Relaxed structures from a DFT study of NbP2 (C2/m)

They can include metastable forms and reference structures, such as a clean host or a free molecule. Learned potentials proposed many of the starting structures, and made any amorphous part.

A crystal (NbP2), relaxed in rev-vdW-DF2:
{"group": "C2/m", "cell": {"a": 8.907, "b": 3.28, "c": 7.539, "beta": 119.07}, "sites": [["Nb", "4i", 0.1599, 0, 0.7002], ["P", "4i", 0.0956, 0.5, 0.3975], ["P", "4i", 0.1335, 0, 0.0262]]}
